Relaxed point defects in TiN (Fm-3m)

Each is one defect in a periodic cell, named by the atoms that it adds and removes. Nearby atoms may have rearranged, and its site needn't be the most stable one. Unless it was free, the lattice is the bulk crystal's, which may come from another functional.

Sn in place of one Ti atom (N36SnTi35), relaxed in r2SCAN:
72
Lattice="0 -4.2324 8.4648 8.4648 0 4.2324 -4.2324 8.4648 0" pbc="T T T"
Sn 0 0 0
N -2.116 4.232 0
N -0.001 -0.001 2.134
N 4.232 0 2.116
N 2.113 2.121 2.115
Ti -2.115 4.224 2.124
N 0.002 4.238 2.112
Ti 2.116 4.232 2.116
N -2.115 6.347 2.118
Ti 0.008 6.341 2.117
Ti 2.179 0.005 2.16
Ti 0.002 2.158 2.172
N 0 -2.116 4.232
N 2.106 0.005 4.236
Ti 4.204 0.002 4.231
N 6.331 -0.001 4.232
Ti -2.116 2.116 4.232
N 0.002 2.115 4.241
Ti 2.127 2.129 4.23
N 4.229 2.106 4.237
Ti 6.304 2.179 4.237
N -2.121 4.23 4.227
Ti -0.003 4.236 4.229
N 2.117 4.224 4.234
Ti 4.234 4.204 4.234
Ti -2.109 6.347 4.241
Ti 2.074 6.293 4.234
N 4.233 6.331 4.232
N -0.005 6.353 4.235
Ti 0.002 -0.001 4.261
Ti 0.005 -2.072 6.285
Ti 4.232 -2.116 6.349
Ti 2.129 -0.002 6.337
N 4.224 0.002 6.347
N -2.117 2.119 6.344
Ti -0.002 2.105 6.336
N 2.116 2.116 6.349
Ti -2.061 4.23 6.306
N 0.009 4.23 6.35
N 4.227 4.229 6.339
N 2.112 6.35 6.346
N 2.121 -2.117 6.351
N 0.005 0.003 6.358
Ti 6.293 0.002 6.391
Ti 4.235 2.127 6.361
N 6.35 2.113 6.353
Ti 2.103 4.235 6.36
Ti 4.228 6.304 6.412
Ti 4.231 4.234 8.436
N -0.001 -2.099 8.465
Ti 2.158 -2.061 8.463
N 4.238 -2.121 8.463
Ti 6.341 -2.115 8.457
Ti -0.001 0.029 8.463
N 2.115 0.009 8.463
Ti 4.236 -0.003 8.468
N 6.353 0.002 8.47
Ti -2.072 2.053 8.46
N 0.003 2.126 8.46
Ti 2.105 2.103 8.467
N 4.23 2.117 8.456
N -2.099 4.233 8.466
Ti 0.029 4.231 8.466
N 2.126 4.227 8.461
Ti 4.23 2.074 10.526
Ti 2.053 4.228 10.537
Ti 4.224 -2.109 10.58
N 6.347 -2.115 10.58
N 4.23 -0.005 10.586
Ti 6.347 0.008 10.573
N 2.119 2.112 10.582
N 4.233 4.233 10.563
